Relaxed structures: Ta(110) on Al-ended Ti2AlC(0001) (211 MAX structure)

The metal film is strained to fit the substrate, and the learned potential PET-MAD placed it. DFT then relaxed the substrate's upper half and the film's two nearest planes, with the rest of the film rigid.

The substrate's slab alone (20 Al, 20 C and 40 Ti atoms), relaxed in r2SCAN+rVV10:
80
Lattice="4.5741 -2.6409 0 7.6235 13.2043 0 0 0 31.9033" pbc="T T F"
Ti 1.524 -0.88 5.5
Ti 4.574 -0.88 5.5
Ti 3.049 1.761 5.5
Ti 6.098 1.761 5.5
Ti 4.574 4.401 5.5
Ti 7.623 4.401 5.5
Ti 6.098 7.042 5.5
Ti 9.148 7.042 5.5
Ti 7.623 9.683 5.5
Ti 10.672 9.683 5.5
C -0.001 0 6.618
C 3.049 0 6.618
C 1.524 2.641 6.618
C 4.574 2.641 6.618
C 3.049 5.281 6.618
C 6.098 5.281 6.618
C 4.574 7.922 6.618
C 7.623 7.922 6.618
C 6.098 10.563 6.618
C 9.148 10.563 6.618
Ti 3.049 -1.761 7.792
Ti 1.524 0.88 7.792
Ti 4.574 0.88 7.792
Ti 3.049 3.52 7.792
Ti 6.098 3.52 7.792
Ti 4.574 6.161 7.792
Ti 7.623 6.161 7.792
Ti 6.098 8.802 7.792
Ti 9.148 8.802 7.792
Ti 7.623 11.443 7.792
Al 1.525 -0.88 10.059
Al 4.574 -0.88 10.059
Al 3.049 1.761 10.059
Al 6.099 1.761 10.059
Al 4.574 4.401 10.059
Al 7.624 4.401 10.059
Al 6.099 7.042 10.059
Al 9.148 7.042 10.059
Al 7.624 9.683 10.059
Al 10.673 9.683 10.059
Ti 3.049 -1.76 12.334
Ti 1.525 0.88 12.334
Ti 4.574 0.88 12.334
Ti 3.049 3.521 12.334
Ti 6.099 3.521 12.334
Ti 4.574 6.162 12.334
Ti 7.624 6.162 12.334
Ti 6.099 8.803 12.334
Ti 9.148 8.803 12.334
Ti 7.624 11.444 12.334
C 0 0 13.472
C 3.049 0 13.472
C 1.524 2.641 13.472
C 4.574 2.641 13.472
C 3.049 5.282 13.472
C 6.098 5.282 13.472
C 4.574 7.923 13.472
C 7.623 7.923 13.472
C 6.098 10.564 13.472
C 9.148 10.564 13.472
Ti 1.524 -0.88 14.634
Ti 4.574 -0.88 14.634
Ti 3.049 1.761 14.634
Ti 6.098 1.761 14.634
Ti 4.574 4.402 14.634
Ti 7.623 4.402 14.634
Ti 6.098 7.043 14.634
Ti 9.148 7.042 14.634
Ti 7.623 9.683 14.634
Ti 10.672 9.683 14.634
Al 3.049 -1.76 16.864
Al 1.524 0.88 16.864
Al 4.574 0.881 16.864
Al 3.049 3.521 16.864
Al 6.098 3.521 16.864
Al 4.574 6.162 16.864
Al 7.623 6.162 16.864
Al 6.098 8.803 16.864
Al 9.148 8.803 16.864
Al 7.623 11.444 16.864

The strained film alone (44 Ta atoms), relaxed in r2SCAN+rVV10:
44
Lattice="4.5741 -2.6409 0 7.6235 13.2043 0 0 0 31.9033" pbc="T T F"
Ta 1.421 0.174 19.035
Ta 4.193 0.174 19.035
Ta 2.391 2.815 19.035
Ta 5.164 2.815 19.035
Ta 3.362 5.455 19.035
Ta 6.134 5.455 19.035
Ta 8.906 5.455 19.035
Ta 7.104 8.096 19.035
Ta 9.876 8.096 19.035
Ta 8.074 10.737 19.035
Ta 10.847 10.737 19.035
Ta 2.32 -1.147 21.356
Ta 5.092 -1.147 21.356
Ta 3.29 1.494 21.356
Ta 6.063 1.494 21.356
Ta 4.261 4.135 21.356
Ta 7.033 4.135 21.356
Ta 5.231 6.776 21.356
Ta 8.003 6.776 21.356
Ta 6.201 9.416 21.356
Ta 8.973 9.416 21.356
Ta 7.171 12.057 21.356
Ta 1.417 0.173 23.71
Ta 4.19 0.173 23.71
Ta 2.388 2.813 23.71
Ta 5.16 2.813 23.71
Ta 3.358 5.454 23.71
Ta 6.13 5.454 23.71
Ta 8.902 5.454 23.71
Ta 7.1 8.095 23.71
Ta 9.873 8.095 23.71
Ta 8.071 10.736 23.71
Ta 10.843 10.736 23.71
Ta 2.318 -1.148 26.041
Ta 5.091 -1.148 26.041
Ta 3.289 1.493 26.041
Ta 6.061 1.493 26.041
Ta 4.259 4.134 26.041
Ta 7.031 4.134 26.041
Ta 5.229 6.775 26.041
Ta 8.001 6.775 26.041
Ta 6.199 9.416 26.041
Ta 8.972 9.416 26.041
Ta 7.17 12.056 26.041
